Relaxed surfaces of K2In2Sb3 (P21/c)

Miller indices refer to the conventional cell with roughly a = 15.3 Å, b = 7.5 Å, c = 16.8 Å, beta = 90.5°. A slab's termination, or an adsorbate's site, needn't be the most stable one. Unless it was free, the lattice is the bulk crystal's, which may come from another functional.

A (001) slab (16 In, 16 K and 24 Sb atoms), relaxed in r2SCAN+rVV10:
56
Lattice="7.5583 0 0 0 15.3465 0 0 0 33.0733" pbc="T T F"
K 0.48 13.232 8.152
K 4.069 9.877 8.261
Sb 7.192 10.26 9.602
Sb 3.344 12.786 9.909
K 3.439 0.899 10.02
K 7.33 6.504 10.098
Sb 7.321 15.148 10.828
Sb 5.067 3.905 10.964
Sb 3.504 8.061 10.992
In 5.942 12.624 10.985
Sb 2.205 3.914 11.057
In 2.007 10.49 11.138
In 5.939 9.157 11.972
In 1.973 13.954 12.207
In 5.8 1.557 12.526
In 2.185 6.236 12.734
In 5.789 4.913 13.59
Sb 5.924 11.528 13.61
In 2.138 2.843 13.712
Sb 7.305 7.351 13.708
Sb 1.236 11.547 13.701
Sb 3.563 0.34 13.871
K 3.508 8.857 14.656
Sb 7.123 2.617 14.844
K 7.108 14.5 14.808
Sb 3.408 5.187 15.082
K 3.398 13.012 16.189
K 7.287 9.824 16.426
K 0.271 5.522 16.647
K 4.16 2.335 16.884
Sb 4.15 10.159 17.991
Sb 0.435 12.73 18.229
K 0.45 0.847 18.265
K 4.05 6.49 18.417
Sb 3.996 15.007 19.202
Sb 6.323 3.8 19.372
Sb 0.253 7.996 19.366
In 5.42 12.504 19.361
Sb 1.634 3.818 19.464
In 1.77 10.433 19.483
In 5.373 9.111 20.339
In 1.759 13.789 20.548
In 5.585 1.392 20.866
In 1.619 6.189 21.102
In 5.551 4.857 21.935
Sb 5.353 11.432 22.016
In 1.616 2.723 22.088
Sb 4.054 7.286 22.081
Sb 2.492 11.442 22.11
Sb 0.238 0.198 22.245
K 0.228 8.842 22.975
K 4.119 14.447 23.053
Sb 4.215 2.56 23.165
Sb 0.367 5.086 23.471
K 3.489 5.47 24.812
K 7.079 2.114 24.921

A (111) slab (32 In, 32 K and 48 Sb atoms), relaxed in r2SCAN+rVV10 with the first 42 atoms held:
112
Lattice="17.1067 0 0 3.2028 18.0867 0 0 0 28.1356" pbc="T T F"
Sb 9.368 6.692 11.827
Sb 15.597 15.521 11.899
Sb 4.591 6.265 11.986
K 17.006 12.304 11.98
Sb 9.872 1.776 12.167
In 1.725 6.297 12.183
Sb 16.483 0.108 12.449
K 6.967 3.686 12.354
Sb 13.749 6.288 12.362
In 8.427 9.32 12.434
K 2.733 1.263 12.721
Sb 17.915 8.944 12.745
Sb 11.105 10.537 12.859
Sb 2.84 13.776 13.254
In 11.535 7.757 13.393
K 3.974 10.029 13.397
In 4.416 16.179 13.522
In 11.728 17.773 13.494
K 13.092 0.703 13.619
Sb 5.867 0.73 14.08
Sb 0.812 4.404 14.056
K 14.456 9.564 14.066
K 12.533 13.658 14.069
K 10.693 4.431 14.516
In 15.26 5.448 14.641
In 5.466 7.042 14.613
K 5.908 13.192 14.739
In 15.453 15.464 14.743
Sb 7.042 9.445 14.881
Sb 15.883 12.684 15.277
K 3.946 3.872 15.415
Sb 9.073 14.277 15.391
Sb 7.302 5.027 15.687
In 18.561 13.901 15.701
K 16.819 1.448 15.782
Sb 13.239 16.933 15.773
Sb 13.914 3.358 15.968
In 8.156 16.924 15.953
Sb 5.291 16.956 16.15
Sb 11.392 7.7 16.236
K 9.982 10.917 16.156
Sb 17.62 16.529 16.308
Sb 4.275 7.449 7.495
K 17.396 11.667 7.912
K 13.948 7.245 8.246
Sb 10.594 12.127 8.323
K 9.158 15.751 8.366
In 1.844 7.703 8.675
In 8.965 10.03 8.839
Sb 19.209 15.309 8.876
K 7.231 6.566 9
K 3.203 4.191 9.15
Sb 12.464 16.75 9.081
In 18.476 18.051 9.101
Sb 13.151 1.596 9.281
Sb 10.553 7.669 9.393
Sb 5.284 1.305 9.605
Sb 17.145 5.909 9.686
Sb 14.756 10.27 9.742
K 13.43 13.521 9.773
Sb 0.63 1.141 10.029
In 4.473 16.509 9.969
In 7.994 0.953 10.094
In 4.609 8.49 10.134
In 11.946 10.237 10.127
K 4.301 12.847 10.166
K 11.429 4.312 10.302
Sb 2.083 9.98 10.414
Sb 6.707 10.411 10.465
In 14.64 17.899 10.578
In 15.734 8.005 11.132
Sb 11.113 15.825 11.445
K 15.524 3.422 11.462
K 9.011 12.961 11.559
Sb 6.496 15.458 11.615
In 18.42 15.631 11.648
In 8.612 17.414 11.624
In 1.27 5.807 16.512
In 8.569 7.59 16.487
Sb 3.385 7.763 16.521
K 17.977 10.26 16.577
K 8.261 1.712 16.674
Sb 15.875 7.396 16.69
In 11.255 15.216 17.004
In 12.349 5.322 17.557
Sb 3.175 12.811 17.67
Sb 7.799 13.241 17.722
K 12.357 0.822 17.834
In 15.792 4.182 18.042
K 5.581 10.374 17.97
In 15.042 12.984 18.008
In 5.273 14.731 18.002
Sb 6.049 3.993 18.106
In 5.408 6.712 18.166
K 13.558 9.7 18.363
Sb 12.232 12.951 18.393
Sb 9.844 17.312 18.449
Sb 1.395 3.829 18.531
Sb 16.435 15.552 18.743
Sb 10.634 3.539 18.854
K 3.476 0.943 18.986
In 8.512 5.17 19.035
Sb 14.524 6.471 19.055
K 19.758 16.655 19.135
Sb 7.779 7.912 19.26
In 18.023 13.191 19.296
In 8.038 15.518 19.461
K 17.83 7.471 19.769
Sb 16.394 11.094 19.812
K 13.041 15.976 19.89
K 9.593 11.554 20.223
Sb 5.607 15.772 20.64

A (100) slab (16 In, 16 K and 24 Sb atoms), relaxed in r2SCAN+rVV10:
56
Lattice="7.5583 0 0 0 16.741 0 0 0 30.1644" pbc="T T F"
Sb 3.278 5.453 7.625
Sb 0.501 13.823 7.625
K 3.441 2.023 8.496
K 0.338 10.393 8.496
In 5.58 5.053 9.026
In 5.757 13.424 9.026
K 7.314 0.05 9.548
K 4.023 8.42 9.548
Sb 7.269 7.054 9.979
Sb 4.068 15.425 9.979
In 2.04 5.445 10.168
In 1.739 13.815 10.168
Sb 5.961 3.018 11.068
Sb 5.376 11.388 11.068
Sb 1.244 2.872 11.214
Sb 2.535 11.243 11.214
In 5.945 5.67 12.274
In 5.392 14.04 12.274
Sb 3.319 6.651 12.545
Sb 0.461 15.022 12.545
K 3.301 0.425 12.789
K 0.478 8.796 12.789
In 2.038 4.321 13.636
In 1.741 12.691 13.636
K 7.037 1.744 14.114
K 4.301 10.114 14.114
Sb 7.355 5.696 14.746
Sb 3.982 14.066 14.746
Sb 3.576 2.675 15.418
Sb 0.203 11.045 15.418
K 3.258 6.627 16.05
K 0.521 14.997 16.05
In 5.817 4.05 16.529
In 5.52 12.42 16.529
K 7.08 7.945 17.375
K 4.257 16.316 17.375
Sb 7.098 1.719 17.619
Sb 4.24 10.09 17.619
In 2.166 2.701 17.89
In 1.613 11.071 17.89
Sb 5.023 5.498 18.951
Sb 6.314 13.869 18.951
Sb 2.182 5.353 19.096
Sb 1.597 13.723 19.096
In 5.819 2.926 19.997
In 5.519 11.296 19.997
Sb 3.49 1.316 20.185
Sb 0.289 9.687 20.185
K 3.535 8.321 20.616
K 0.244 16.691 20.616
In 1.801 3.317 21.139
In 1.978 11.688 21.139
K 7.22 6.348 21.669
K 4.117 14.718 21.669
Sb 7.057 2.918 22.539
Sb 4.28 11.289 22.539

A (102) slab (32 In, 32 K and 48 Sb atoms), relaxed in r2SCAN+rVV10:
112
Lattice="7.5583 0 0 0 35.0951 0 0 0 33.6652" pbc="T T F"
K 1.109 7.588 8.304
K 2.671 25.136 8.304
Sb 6.349 9.985 10.109
Sb 4.988 27.532 10.109
Sb 1.648 10.24 10.217
Sb 2.131 27.787 10.217
K 4.246 12.85 10.643
K 7.298 16.791 10.587
K 7.091 30.398 10.643
K 4.04 34.339 10.587
In 6.083 7.216 10.935
In 5.254 24.764 10.935
Sb 0.728 5.584 10.985
Sb 3.051 23.132 10.985
K 0.399 2.305 11.989
Sb 4.176 16.404 11.984
K 3.381 19.852 11.989
Sb 7.161 33.952 11.984
In 1.8 8.019 12.05
Sb 0.275 13.857 12.149
In 1.979 25.567 12.05
Sb 3.505 31.405 12.149
In 1.635 11.47 12.815
In 2.145 29.017 12.815
In 5.617 9.794 12.967
In 5.721 27.341 12.967
Sb 4.281 7.177 13.052
Sb 7.056 24.724 13.052
Sb 3.303 0.933 13.429
In 1.8 15.897 13.436
Sb 0.476 18.481 13.429
In 1.979 33.445 13.436
In 5.428 14.359 13.588
In 5.909 31.907 13.588
Sb 4.101 11.894 14.172
Sb 7.237 29.441 14.172
In 5.898 0.269 14.29
In 5.44 17.816 14.29
Sb 0.476 9.388 14.365
Sb 3.303 26.935 14.365
K 7.31 5.976 14.574
K 4.027 23.524 14.574
K 3.546 4.061 14.807
K 0.233 21.608 14.807
Sb 7.301 2.524 15.38
Sb 4.036 20.071 15.38
K 0.244 12.79 15.766
K 3.535 30.338 15.766
In 1.977 0.88 15.988
K 3.542 8.88 15.973
In 1.802 18.428 15.988
K 0.237 26.428 15.973
Sb 2.529 15.599 16.205
Sb 5.394 15.665 16.164
Sb 1.25 33.146 16.205
Sb 5.943 33.213 16.164
Sb 2.164 5.942 17.501
Sb 5.029 6.008 17.46
Sb 1.615 23.489 17.501
Sb 6.308 23.556 17.46
In 5.756 3.179 17.677
K 4.016 12.727 17.692
In 5.581 20.727 17.677
K 7.321 30.275 17.692
K 7.314 8.817 17.899
K 4.023 26.365 17.899
Sb 3.522 1.536 18.285
Sb 0.257 19.083 18.285
K 7.326 -0.001 18.859
K 4.012 17.546 18.859
K 0.248 15.631 19.092
K 3.531 33.178 19.092
Sb 7.082 12.219 19.3
Sb 4.255 29.767 19.3
In 2.119 3.791 19.375
In 1.661 21.338 19.375
Sb 3.458 9.713 19.494
Sb 0.322 27.261 19.494
In 2.13 7.248 20.077
In 1.649 24.795 20.077
Sb 7.082 3.127 20.236
In 5.759 5.71 20.229
Sb 4.255 20.674 20.236
In 5.579 23.257 20.229
Sb 3.277 14.43 20.613
Sb 0.502 31.978 20.613
In 1.942 11.814 20.698
In 1.837 29.361 20.698
In 5.924 10.137 20.851
In 5.414 27.685 20.851
Sb 7.284 7.75 21.516
Sb 4.054 25.298 21.516
In 5.758 13.588 21.615
In 5.58 31.135 21.615
K 4.178 1.755 21.676
Sb 3.382 5.203 21.681
K 7.16 19.302 21.676
Sb 0.397 22.75 21.681
In 1.475 14.391 22.731
Sb 6.83 16.023 22.68
In 2.304 31.939 22.731
Sb 4.507 33.57 22.68
K 3.312 8.757 23.022
K 0.467 26.304 23.022
K 0.261 4.816 23.079
K 3.518 22.363 23.079
Sb 5.91 11.367 23.448
Sb 5.427 28.915 23.448
Sb 1.209 11.622 23.557
Sb 2.57 29.17 23.557
K 6.45 14.019 25.361
K 4.888 31.566 25.361

A (111) slab (32 In, 32 K and 48 Sb atoms), relaxed in r2SCAN+rVV10 with the first 42 atoms held:
112
Lattice="17.1067 0 0 3.2028 18.0867 0 0 0 28.1356" pbc="T T F"
Sb 6.029 4.125 11.827
Sb 12.257 12.954 11.899
Sb 1.251 3.698 11.986
K 13.667 9.737 11.98
In 15.493 3.73 12.183
Sb 9.735 17.296 12.167
K 3.628 1.119 12.354
Sb 10.41 3.721 12.362
In 5.088 6.753 12.434
Sb 16.347 15.627 12.449
Sb 14.576 6.376 12.745
K 19.703 16.782 12.721
Sb 7.766 7.969 12.859
Sb 16.607 11.208 13.254
In 8.196 5.19 13.393
K 17.741 7.462 13.397
In 18.184 13.612 13.522
In 8.389 15.206 13.494
K 12.956 16.223 13.619
Sb 14.58 1.837 14.056
K 11.116 6.996 14.066
K 9.193 11.09 14.069
Sb 5.73 16.249 14.08
K 7.354 1.864 14.516
In 11.921 2.881 14.641
In 2.126 4.475 14.613
K 2.568 10.625 14.739
In 12.114 12.897 14.743
Sb 3.702 6.878 14.881
Sb 12.544 10.117 15.277
K 0.607 1.304 15.415
Sb 5.734 11.71 15.391
Sb 3.963 2.459 15.687
In 15.222 11.334 15.701
Sb 9.9 14.365 15.773
K 16.682 16.968 15.782
Sb 10.574 0.791 15.968
In 4.817 14.357 15.953
Sb 19.059 14.389 16.15
Sb 8.052 5.133 16.236
K 6.643 8.35 16.156
Sb 14.281 13.962 16.308
Sb 0.922 4.831 7.54
K 12.559 13.598 7.884
K 10.659 4.824 8.125
Sb 7.256 9.533 8.346
K 5.812 13.094 8.387
In 15.575 5.178 8.674
Sb 15.921 12.874 8.84
In 5.61 7.461 8.877
K 3.861 4.033 9.039
Sb 12.918 17.002 9.025
K 16.986 1.665 9.145
Sb 9.144 14.137 9.104
In 15.233 15.622 9.243
Sb 7.195 5.077 9.377
Sb 5.171 16.8 9.565
Sb 13.803 3.334 9.696
Sb 11.419 7.71 9.787
K 17.964 10.251 10.047
K 9.991 10.82 9.986
In 18.285 14.041 9.958
In 1.214 5.947 10.146
In 8.625 7.595 10.135
In 7.87 16.461 10.072
Sb 17.667 16.779 10.088
K 8.129 1.744 10.27
Sb 15.8 7.431 10.397
Sb 3.341 7.848 10.494
In 11.281 15.363 10.656
In 12.388 5.445 11.125
K 12.141 0.874 11.421
Sb 7.772 13.239 11.462
K 5.643 10.375 11.587
Sb 3.149 12.908 11.585
In 15.097 13.049 11.618
In 5.277 14.855 11.622
In 15.033 3.231 16.513
In 5.212 5.038 16.517
K 14.666 7.712 16.549
Sb 17.16 5.179 16.551
Sb 12.538 4.848 16.674
K 8.169 17.212 16.715
In 7.922 12.641 17.01
In 9.028 2.724 17.48
Sb 16.968 10.239 17.641
Sb 4.509 10.656 17.738
K 12.181 16.343 17.866
Sb 2.643 1.308 18.048
In 11.685 10.492 18.001
In 19.096 12.14 17.989
In 12.44 1.625 18.064
K 10.319 7.267 18.15
K 2.346 7.836 18.089
In 2.025 4.046 18.177
Sb 8.89 10.376 18.349
Sb 6.507 14.753 18.44
Sb 15.139 1.287 18.57
Sb 13.114 13.01 18.758
In 5.076 2.464 18.892
Sb 11.166 3.95 19.032
K 3.323 16.422 18.991
Sb 7.392 1.085 19.111
K 16.449 14.054 19.097
Sb 4.389 5.213 19.296
In 14.7 10.625 19.258
In 4.735 12.909 19.462
K 14.497 4.993 19.748
Sb 13.053 8.553 19.789
K 9.65 13.262 20.011
K 7.751 4.489 20.251
Sb 19.388 13.256 20.595

A (21-1) slab (32 In, 32 K and 48 Sb atoms), relaxed in r2SCAN+rVV10 with the first 58 atoms held:
112
Lattice="18.3681 0 0 6.3475 20.5847 0 0 0 29.2455" pbc="T T F"
Sb 7.943 10.255 12.051
Sb 13.79 17.14 12.059
Sb 9.309 18.878 12.1
Sb 3.474 8.735 12.249
In 15.09 7.485 12.418
Sb 23.371 17.726 12.714
In 2.645 2.28 12.932
K 9.295 7.123 12.943
In 6.363 12.526 12.877
Sb 17.547 14.033 12.915
Sb 8.824 0.918 12.981
K 15.029 2.879 13.248
Sb 8.562 14.327 13.244
K 18.692 7.436 13.294
K 11.045 11.604 13.269
In 15.813 18.623 13.336
In 4.885 6.492 13.371
Sb 18.351 1.424 13.546
K 6.066 3.207 13.614
In 7.644 17.023 13.642
In 16.848 11.347 13.653
Sb 11.681 4.489 13.823
K 20.537 12.058 13.776
Sb 19.515 20.387 13.788
Sb 4.071 0.06 14.081
Sb 2.726 4.827 14.202
K 19.88 16.88 14.275
In 11.117 1.743 14.396
K 13.812 14.612 14.417
In 7.379 9.659 14.849
K 11.031 17.375 14.829
Sb 15.769 6.575 15.044
K 4.963 15.106 14.97
Sb 14.424 11.342 15.165
Sb 6.815 6.913 15.423
Sb 5.328 11.599 15.457
K 22.674 19.929 15.469
In 1.647 0.055 15.593
K 12.429 8.195 15.632
In 17.199 14.963 15.603
Sb 18.513 9.978 15.699
In 13.611 4.91 15.874
In 9.03 13.364 15.909
K 18.172 3.966 15.952
K 3.467 8.523 15.998
Sb 16.281 17.66 16.001
K 13.797 20.383 15.977
K 9.2 4.279 16.302
In 15.851 9.122 16.314
Sb 9.671 10.484 16.265
Sb 7.296 17.954 16.33
In 18.48 19.461 16.369
Sb 19.84 14.26 16.531
In 3.405 3.917 16.827
Sb 15.021 2.667 16.997
Sb 15.534 13.108 17.145
Sb 10.553 1.147 17.194
Sb 11.053 14.847 17.187
Sb 14.402 9.58 7.727
K 17.479 7.787 8.677
In 13.851 7.226 9.013
K 11.054 10.229 8.978
K 16.569 12.311 9.129
Sb 12.713 2.102 9.695
Sb 11.253 6.803 10.072
Sb 3.464 2.211 10.209
K 9.35 3.648 10.298
In 3.907 4.912 10.387
Sb 20.512 7.051 10.372
Sb 15.419 5.363 10.534
In 14.189 10.359 10.496
Sb 13.209 13.019 10.555
K 21.328 19.921 10.696
K 18.72 3.881 10.762
K 10.876 15.669 10.835
Sb 6.551 5.723 11.023
K 12.369 20.303 10.991
In 12.726 4.522 11.131
In 11.082 0.591 11.245
In 6.042 8.456 11.207
Sb 16.789 9.658 11.466
In 15.135 14.751 11.523
Sb 18.294 18.578 11.917
Sb 12.412 8.553 12.02
In 6.678 19.757 12.103
In 18.165 12.23 17.142
Sb 6.084 2.849 17.225
Sb 6.549 13.409 17.328
In 9.708 17.236 17.723
Sb 1.707 1.744 17.779
In 12.453 2.946 18.039
In 7.413 10.811 18
In 5.769 6.88 18.114
Sb 11.944 5.679 18.222
K 12.474 11.684 18.254
K 13.967 16.318 18.41
K 18.143 7.521 18.484
K 21.883 12.066 18.549
In 4.306 1.043 18.75
Sb 3.076 6.039 18.711
Sb 11.633 18.967 18.69
Sb 16.352 4.351 18.873
In 14.588 6.49 18.858
K 9.146 7.754 18.947
Sb 15.031 9.191 19.036
Sb 7.242 4.599 19.173
Sb 5.782 9.3 19.551
K 8.274 19.675 20.116
In 4.644 4.176 20.233
K 7.441 1.173 20.268
K 19.385 3.614 20.569
Sb 4.094 1.822 21.518

A (210) slab (32 In, 32 K and 48 Sb atoms), relaxed in r2SCAN+rVV10 with the first 52 atoms held:
112
Lattice="16.741 0 0 0.1396 21.5407 0 0 0 28.1054" pbc="T T F"
Sb 2.865 5.398 11.819
Sb 5.873 16.176 11.76
In 12.545 18.657 11.792
In 13.001 8 11.904
Sb 10.229 20.377 11.91
Sb 15.382 9.587 12.022
K 16.516 20.315 12.124
Sb 11.365 11.726 12.242
K 8.609 9.49 12.339
K 1.849 15.886 12.277
K 6.534 4.81 12.385
Sb 5.436 1.222 12.529
K 16.642 3.733 12.706
Sb 9.87 3.414 12.798
Sb 15.161 14.071 12.816
K 8.875 14.286 12.758
Sb 13.806 1.582 12.894
Sb 2.994 12.635 13.165
In 2.764 0.52 13.258
K 1.976 9.153 13.412
In 5.582 11.368 13.363
In 13.952 11.509 13.506
In 11.135 0.842 13.585
K 6.801 19.81 13.716
Sb 5.645 8.578 13.991
Sb 2.777 19.289 13.998
Sb 11.236 7.659 14.114
Sb 14.243 18.488 14.108
K 10.219 17.967 14.389
In 5.746 15.394 14.521
In 2.928 4.727 14.599
In 11.299 4.869 14.743
K 14.905 7.084 14.694
In 14.117 15.716 14.847
Sb 13.887 3.602 14.941
Sb 3.074 14.655 15.211
K 8.006 1.95 15.348
Sb 1.719 2.165 15.29
Sb 7.011 12.823 15.307
K 0.239 12.504 15.399
Sb 11.445 15.015 15.576
K 10.346 11.427 15.72
K 15.032 0.35 15.828
K 8.272 6.747 15.766
Sb 5.516 4.51 15.863
K 0.505 17.462 15.982
Sb 1.499 6.65 16.083
In 3.879 8.237 16.201
Sb 6.791 17.401 16.196
Sb 11.008 0.061 16.346
Sb 14.016 10.839 16.286
In 4.475 19.12 16.313
Sb 2.856 7.324 7.713
K 2.108 3.733 7.853
Sb 5.566 3.157 8.393
In 5.069 5.857 8.51
Sb 14.152 13.212 8.546
K 10.545 12.938 8.763
Sb 3.05 9.391 9.629
In 5.79 9.858 9.592
K 15.136 16.484 9.729
Sb 1.915 18.165 9.763
In 2.849 20.745 9.759
Sb 7.025 7.383 9.878
In 13.876 10.867 9.894
K 10.355 6.2 10.039
K 0.235 7.168 9.98
K 8.369 18.145 9.99
K 8.23 1.427 10.189
Sb 11.338 9.704 10.226
K 0.488 12.182 10.325
Sb 13.933 5.696 10.538
Sb 5.618 20.711 10.487
Sb 11.398 16.371 10.625
Sb 1.461 1.461 10.697
In 3.984 2.925 10.709
Sb 6.923 12.113 10.735
In 12.944 14.037 11.046
In 4.733 13.755 11.189
In 4.546 7.642 11.513
In 4.113 18.435 11.607
In 12.492 3.775 11.758
In 4.388 12.462 16.348
In 12.907 19.343 16.499
In 12.335 8.595 16.592
In 12.147 2.482 16.916
In 3.937 2.199 17.06
Sb 9.958 4.124 17.37
In 12.897 13.311 17.396
Sb 15.42 14.776 17.409
Sb 5.622 21.406 17.481
Sb 2.948 10.54 17.567
Sb 11.403 17.067 17.618
K 16.393 4.054 17.78
Sb 5.543 6.533 17.879
K 8.651 14.809 17.916
K 16.646 9.068 18.125
K 6.526 10.037 18.066
K 8.651 19.632 18.116
In 3.005 5.37 18.211
Sb 9.855 8.854 18.228
In 14.171 17.032 18.346
Sb 15.105 19.612 18.343
K 1.884 21.294 18.376
In 11.091 6.378 18.513
Sb 13.831 6.846 18.476
K 6.336 3.299 19.342
Sb 2.729 3.024 19.56
In 11.812 10.38 19.596
Sb 11.314 13.079 19.712
K 14.773 12.504 20.253
Sb 14.024 8.913 20.393

A (110) slab (32 In, 32 K and 48 Sb atoms), relaxed in r2SCAN+rVV10 with the first 56 atoms held:
112
Lattice="16.741 0 0 0.1396 17.1062 0 0 0 30.7585" pbc="T T F"
Sb 5.645 9.009 12.075
K 14.905 7.369 12.272
Sb 5.873 16.923 12.349
In 5.582 11.855 12.357
In 13.952 11.944 12.537
Sb 5.516 4.558 12.572
Sb 2.994 13.12 12.568
Sb 15.161 14.593 12.689
K 8.875 14.815 12.701
K 1.849 16.485 12.749
In 4.035 2.058 12.951
In 12.405 2.162 13.161
K 8.272 6.712 13.183
Sb 1.499 6.52 13.454
Sb 10.09 3.757 13.814
K 16.376 3.631 13.997
In 3.879 7.989 14.066
In 12.25 8.233 14.56
K 10.346 11.169 14.613
K 0.239 12.292 14.648
Sb 7.011 12.624 14.661
In 5.746 15.312 14.723
Sb 14.016 10.432 14.965
Sb 3.074 14.393 15.146
In 14.117 15.515 15.135
Sb 5.436 5.826 15.152
Sb 14.104 1.273 15.305
K 10.08 0.689 15.408
K 6.661 2.65 15.35
Sb 2.637 2.067 15.453
In 2.764 4.931 15.624
Sb 13.806 6.053 15.613
Sb 11.445 14.619 15.606
Sb 2.865 10.013 15.793
In 11.135 5.134 16.035
Sb 9.87 7.822 16.098
K 16.642 8.154 16.111
K 6.534 9.277 16.145
In 4.631 12.213 16.198
In 13.001 12.457 16.693
K 0.505 16.815 16.761
Sb 6.791 16.689 16.945
Sb 15.382 13.925 17.304
In 4.336 1.178 17.598
K 8.609 13.734 17.575
In 12.706 1.281 17.807
K 15.032 3.96 18.01
K 8.006 5.63 18.057
Sb 1.719 5.853 18.07
Sb 13.887 7.326 18.191
In 2.928 8.502 18.221
Sb 11.365 15.887 18.187
Sb 11.008 3.523 18.41
In 11.299 8.591 18.402
K 1.976 13.077 18.487
Sb 11.236 11.437 18.683
Sb 14.167 7.326 7.863
K 10.5 7.8 7.915
Sb 14.034 15.196 8.355
In 12.735 5.105 8.46
K 10.16 14.533 8.602
Sb 14.068 2.62 8.772
Sb 11.332 11.193 8.902
In 13.852 12.484 8.91
Sb 9.998 4.446 9.123
K 16.703 4.906 9.204
In 11.481 2.071 9.693
In 13.137 9.074 9.809
Sb 6.754 13.121 9.918
K 0.373 13.73 9.862
Sb 15.454 10.635 10.485
K 8.536 10.366 10.933
In 12.93 15.064 10.943
Sb 1.874 2.31 10.991
In 4.877 14.692 11.034
K 15.187 0.579 11.172
K 7.995 2.321 11.2
Sb 13.935 3.94 11.376
K 2.268 9.731 11.412
Sb 11.354 12.568 11.425
Sb 11.012 0.112 11.643
In 11.254 5.251 11.606
In 2.8 4.736 11.835
Sb 11.329 8.086 11.838
Sb 5.551 12.36 18.921
In 14.081 15.709 18.923
Sb 5.729 3.227 19.115
In 5.627 15.195 19.153
Sb 5.527 7.878 19.333
K 14.613 10.715 19.347
Sb 2.946 16.506 19.383
K 8.746 1.019 19.559
K 1.554 2.761 19.586
In 12.004 5.754 19.724
Sb 14.867 1.029 19.767
In 3.95 5.382 19.816
K 8.345 10.08 19.826
Sb 1.426 9.811 20.274
Sb 10.127 7.325 20.84
K 16.508 6.715 20.896
In 3.743 11.371 20.95
In 5.26 1.269 21.066
K 0.178 15.539 21.555
Sb 6.883 16 21.635
In 3.029 7.962 21.849
Sb 5.549 9.253 21.856
Sb 2.673 0.719 21.986
K 6.721 5.913 22.157
In 4.146 15.341 22.298
Sb 2.847 5.25 22.403
K 6.381 12.645 22.843
Sb 2.713 13.12 22.896
